Relaxed structures from a DFT study of EtOH adsorbed on Si(100)-(2×1), with one OH and one H on each dimer, and every OH on the same side of the row

They can include metastable forms and reference structures, such as a clean host or a free molecule. Learned potentials proposed many of the starting structures, and made any amorphous part.

A slab (C2H30O5Si56), relaxed in r2SCAN+rVV10 with the first 32 atoms held:
93
Lattice="10.8715 0 0 0 10.8715 0 0 0 32" pbc="T T F"
H 0.806 0.806 5.006
H 6.239 0.804 5
H 1.912 1.912 5.006
H 7.35 1.914 5
H 3.524 3.524 5.006
H 8.957 3.522 5
H 4.63 4.63 5.006
H 10.068 4.632 5
H 0.804 6.239 5
H 6.242 6.242 5.006
H 7.348 7.348 5.006
H 1.914 7.35 5
H 3.522 8.957 5
H 8.959 8.959 5.006
H 4.632 10.068 5
H 10.066 10.066 5.006
Si 0 0 5.928
Si 5.436 0 5.928
Si 2.718 2.718 5.928
Si 8.154 2.718 5.928
Si 0 5.436 5.928
Si 5.436 5.436 5.928
Si 2.718 8.154 5.928
Si 8.154 8.154 5.928
Si 4.077 1.359 7.287
Si 9.513 1.359 7.287
Si 1.359 4.077 7.287
Si 6.795 4.077 7.287
Si 4.077 6.795 7.287
Si 9.513 6.795 7.287
Si 1.359 9.513 7.287
Si 6.795 9.513 7.287
Si 8.13 0.021 8.644
Si 5.451 2.692 8.644
Si 10.85 2.743 8.645
Si 8.183 5.418 8.643
Si 2.694 5.457 8.644
Si 0.017 8.126 8.643
Si 5.415 8.178 8.643
Si 2.742 10.858 8.644
Si 1.365 1.371 9.926
Si 4.063 4.066 9.924
Si 6.805 6.803 9.918
Si 9.504 9.503 9.921
Si 6.79 1.356 10.079
Si 9.52 4.083 10.082
Si 1.351 6.787 10.08
Si 4.082 9.521 10.076
Si 5.465 5.407 11.206
Si 0.022 10.846 11.213
Si 2.706 2.727 11.28
Si 8.149 8.156 11.268
Si 5.439 0 11.491
Si 8.161 2.713 11.461
Si 0.008 5.429 11.503
Si 2.717 8.155 11.452
Si 4.161 6.71 12.642
Si 9.597 1.268 12.663
Si 4.006 1.425 12.741
Si 6.737 4.135 12.719
Si 9.447 6.864 12.741
Si 1.302 9.575 12.72
Si 1.409 4.001 12.805
Si 6.857 9.449 12.773
Si 2.213 0.494 13.947
Si 4.944 3.221 13.939
Si 3.261 4.959 13.923
Si 7.642 5.936 13.935
Si 5.902 7.616 13.926
Si 10.374 8.668 13.935
Si 8.675 10.396 13.949
Si 0.453 2.164 13.981
H 2.582 0.104 15.341
H 5.309 2.879 15.346
H 7.971 5.573 15.347
H 10.753 8.316 15.337
O 5.258 7.878 15.45
O 8.262 0.007 15.484
O 10.705 2.408 15.484
O 2.91 5.511 15.474
H 8.831 0.698 15.847
H 10.637 5.71 15.777
H 3.5 6.213 15.782
H 0.285 3.079 16.065
H 5.778 8.413 16.058
H 1.684 4.733 16.525
C 10.728 5.367 16.816
O 0.869 4.356 16.909
H 9.792 4.874 17.084
H 1.07 7.031 17.454
C 0.143 6.529 17.74
H 10.21 7.265 17.691
H 0.239 6.182 18.769

A slab (C2H30O5Si56), relaxed in r2SCAN+rVV10 with the first 32 atoms held:
93
Lattice="10.8715 0 0 0 10.8715 0 0 0 32" pbc="T T F"
H 0.806 0.806 5.006
H 6.239 0.804 5
H 1.912 1.912 5.006
H 7.35 1.914 5
H 3.524 3.524 5.006
H 8.957 3.522 5
H 4.63 4.63 5.006
H 10.068 4.632 5
H 0.804 6.239 5
H 6.242 6.242 5.006
H 7.348 7.348 5.006
H 1.914 7.35 5
H 3.522 8.957 5
H 8.959 8.959 5.006
H 4.632 10.068 5
H 10.066 10.066 5.006
Si 0 0 5.928
Si 5.436 0 5.928
Si 2.718 2.718 5.928
Si 8.154 2.718 5.928
Si 0 5.436 5.928
Si 5.436 5.436 5.928
Si 2.718 8.154 5.928
Si 8.154 8.154 5.928
Si 4.077 1.359 7.287
Si 9.513 1.359 7.287
Si 1.359 4.077 7.287
Si 6.795 4.077 7.287
Si 4.077 6.795 7.287
Si 9.513 6.795 7.287
Si 1.359 9.513 7.287
Si 6.795 9.513 7.287
Si 8.132 0.025 8.643
Si 5.46 2.704 8.644
Si 10.848 2.739 8.644
Si 8.169 5.41 8.644
Si 2.697 5.46 8.645
Si 0.029 8.136 8.643
Si 5.411 8.176 8.644
Si 2.735 10.845 8.643
Si 1.351 1.351 9.922
Si 4.083 4.087 9.926
Si 6.78 6.784 9.923
Si 9.523 9.521 9.918
Si 6.799 1.367 10.077
Si 9.507 4.074 10.078
Si 1.367 6.801 10.082
Si 4.07 9.507 10.08
Si 2.741 2.692 11.216
Si 8.181 8.126 11.205
Si 10.868 0.003 11.267
Si 5.424 5.443 11.279
Si 5.434 0.003 11.456
Si 8.155 2.718 11.492
Si 0.007 5.43 11.459
Si 2.726 8.148 11.501
Si 6.88 9.429 12.645
Si 4.018 1.423 12.727
Si 1.444 3.987 12.663
Si 6.722 4.142 12.742
Si 9.454 6.852 12.715
Si 1.295 9.583 12.74
Si 9.576 1.296 12.771
Si 4.129 6.721 12.801
Si 2.218 0.513 13.941
Si 0.521 2.243 13.949
Si 7.663 5.938 13.937
Si 5.98 7.675 13.921
Si 10.362 8.651 13.929
Si 8.625 10.334 13.926
Si 4.926 3.218 13.951
Si 3.167 4.891 13.982
H 2.591 0.158 15.345
H 5.298 2.829 15.346
H 8.03 5.597 15.345
H 10.694 8.28 15.337
O 0.103 2.729 15.482
O 2.538 5.149 15.479
O 5.625 8.215 15.474
O 7.989 10.602 15.451
H 0.67 3.42 15.846
H 6.207 8.918 15.791
H 2.31 8.351 15.896
H 8.507 0.277 16.049
H 2.982 5.819 16.068
H 4.392 7.435 16.495
O 3.594 7.077 16.928
C 2.611 8.123 16.928
H 0.977 6.775 17.299
H 3.052 9.03 17.354
C 1.426 7.666 17.741
H 0.667 8.448 17.776
H 1.732 7.431 18.762

A slab (C2H30O5Si56), relaxed in r2SCAN+rVV10 with the first 32 atoms held:
93
Lattice="10.8715 0 0 0 10.8715 0 0 0 32" pbc="T T F"
H 0.806 0.806 5.006
H 6.239 0.804 5
H 1.912 1.912 5.006
H 7.35 1.914 5
H 3.524 3.524 5.006
H 8.957 3.522 5
H 4.63 4.63 5.006
H 10.068 4.632 5
H 0.804 6.239 5
H 6.242 6.242 5.006
H 7.348 7.348 5.006
H 1.914 7.35 5
H 3.522 8.957 5
H 8.959 8.959 5.006
H 4.632 10.068 5
H 10.066 10.066 5.006
Si 0 0 5.928
Si 5.436 0 5.928
Si 2.718 2.718 5.928
Si 8.154 2.718 5.928
Si 0 5.436 5.928
Si 5.436 5.436 5.928
Si 2.718 8.154 5.928
Si 8.154 8.154 5.928
Si 4.077 1.359 7.287
Si 9.513 1.359 7.287
Si 1.359 4.077 7.287
Si 6.795 4.077 7.287
Si 4.077 6.795 7.287
Si 9.513 6.795 7.287
Si 1.359 9.513 7.287
Si 6.795 9.513 7.287
Si 8.13 0.021 8.644
Si 5.451 2.692 8.644
Si 10.851 2.742 8.645
Si 8.183 5.417 8.643
Si 2.693 5.458 8.644
Si 0.017 8.127 8.643
Si 5.414 8.178 8.643
Si 2.743 10.858 8.644
Si 1.366 1.37 9.927
Si 4.062 4.066 9.923
Si 6.806 6.804 9.917
Si 9.505 9.505 9.922
Si 6.79 1.356 10.079
Si 9.521 4.083 10.082
Si 1.352 6.789 10.08
Si 4.082 9.521 10.077
Si 5.465 5.407 11.204
Si 0.023 10.846 11.217
Si 2.707 2.726 11.279
Si 8.15 8.157 11.267
Si 5.438 -0.001 11.492
Si 8.162 2.712 11.459
Si 0.009 5.43 11.501
Si 2.716 8.157 11.456
Si 4.163 6.711 12.642
Si 9.598 1.27 12.665
Si 4.004 1.424 12.741
Si 6.738 4.134 12.714
Si 9.449 6.865 12.74
Si 1.301 9.576 12.727
Si 1.413 4.003 12.802
Si 6.859 9.449 12.772
Si 4.947 3.219 13.936
Si 3.266 4.957 13.92
Si 7.645 5.933 13.93
Si 5.907 7.615 13.926
Si 10.372 8.667 13.942
Si 8.675 10.397 13.95
Si 2.209 0.5 13.952
Si 0.451 2.173 13.983
H 2.581 0.111 15.346
H 5.314 2.879 15.344
H 7.978 5.561 15.338
H 10.745 8.311 15.346
O 5.267 7.88 15.45
O 8.256 0.01 15.483
O 10.694 2.432 15.481
O 2.918 5.499 15.474
H 8.823 0.701 15.848
H 3.5 6.205 15.787
H 10.488 5.617 15.876
H 0.273 3.098 16.07
H 5.783 8.426 16.05
H 1.7 4.703 16.497
O 0.896 4.356 16.928
C 10.797 5.413 16.91
H 9.156 4.092 17.338
H 0.383 6.325 17.307
C 9.616 4.992 17.748
H 8.864 5.782 17.764
H 9.93 4.787 18.772

A slab (C2H30O5Si56), relaxed in r2SCAN+rVV10 with the first 32 atoms held:
93
Lattice="10.8715 0 0 0 10.8715 0 0 0 32" pbc="T T F"
H 0.806 0.806 5.006
H 6.239 0.804 5
H 1.912 1.912 5.006
H 7.35 1.914 5
H 3.524 3.524 5.006
H 8.957 3.522 5
H 4.63 4.63 5.006
H 10.068 4.632 5
H 0.804 6.239 5
H 6.242 6.242 5.006
H 7.348 7.348 5.006
H 1.914 7.35 5
H 3.522 8.957 5
H 8.959 8.959 5.006
H 4.632 10.068 5
H 10.066 10.066 5.006
Si 0 0 5.928
Si 5.436 0 5.928
Si 2.718 2.718 5.928
Si 8.154 2.718 5.928
Si 0 5.436 5.928
Si 5.436 5.436 5.928
Si 2.718 8.154 5.928
Si 8.154 8.154 5.928
Si 4.077 1.359 7.287
Si 9.513 1.359 7.287
Si 1.359 4.077 7.287
Si 6.795 4.077 7.287
Si 4.077 6.795 7.287
Si 9.513 6.795 7.287
Si 1.359 9.513 7.287
Si 6.795 9.513 7.287
Si 8.131 0.025 8.643
Si 5.458 2.705 8.645
Si 10.848 2.74 8.644
Si 8.17 5.412 8.643
Si 2.698 5.459 8.646
Si 0.03 8.134 8.643
Si 5.412 8.175 8.644
Si 2.736 10.843 8.643
Si 1.354 1.352 9.919
Si 4.084 4.09 9.931
Si 6.781 6.784 9.924
Si 9.521 9.518 9.915
Si 6.797 1.367 10.076
Si 9.508 4.077 10.077
Si 1.368 6.799 10.083
Si 4.069 9.504 10.081
Si 2.739 2.693 11.22
Si 8.18 8.127 11.207
Si 10.866 0.004 11.256
Si 5.423 5.451 11.283
Si 5.436 -0.001 11.455
Si 8.151 2.723 11.486
Si 0.01 5.428 11.463
Si 2.73 8.14 11.505
Si 6.873 9.421 12.648
Si 4.019 1.417 12.725
Si 1.449 3.991 12.674
Si 6.721 4.147 12.742
Si 9.448 6.844 12.717
Si 1.294 9.583 12.728
Si 9.576 1.301 12.754
Si 4.139 6.727 12.816
Si 2.214 0.51 13.935
Si 0.516 2.239 13.942
Si 7.654 5.942 13.946
Si 10.344 8.666 13.908
Si 8.613 10.354 13.913
Si 4.932 3.206 13.952
Si 3.193 4.887 13.986
Si 5.974 7.688 13.963
H 2.574 0.144 15.341
H 5.304 2.819 15.346
H 8.042 5.584 15.345
H 10.677 8.317 15.331
O 8.003 10.64 15.444
O 0.079 2.697 15.48
O 2.66 5.148 15.524
O 5.66 8.245 15.498
H 1.775 8.279 15.549
H 2.559 6.096 15.77
H 6.254 8.952 15.78
H 0.646 3.372 15.871
O 2.498 7.777 15.942
H 8.515 0.35 16.013
H 3.588 9.248 16.906
C 2.923 8.418 17.159
H 4.491 6.992 17.455
H 2.047 8.816 17.682
C 3.64 7.396 18.003
H 2.973 6.577 18.277
H 4.01 7.861 18.919
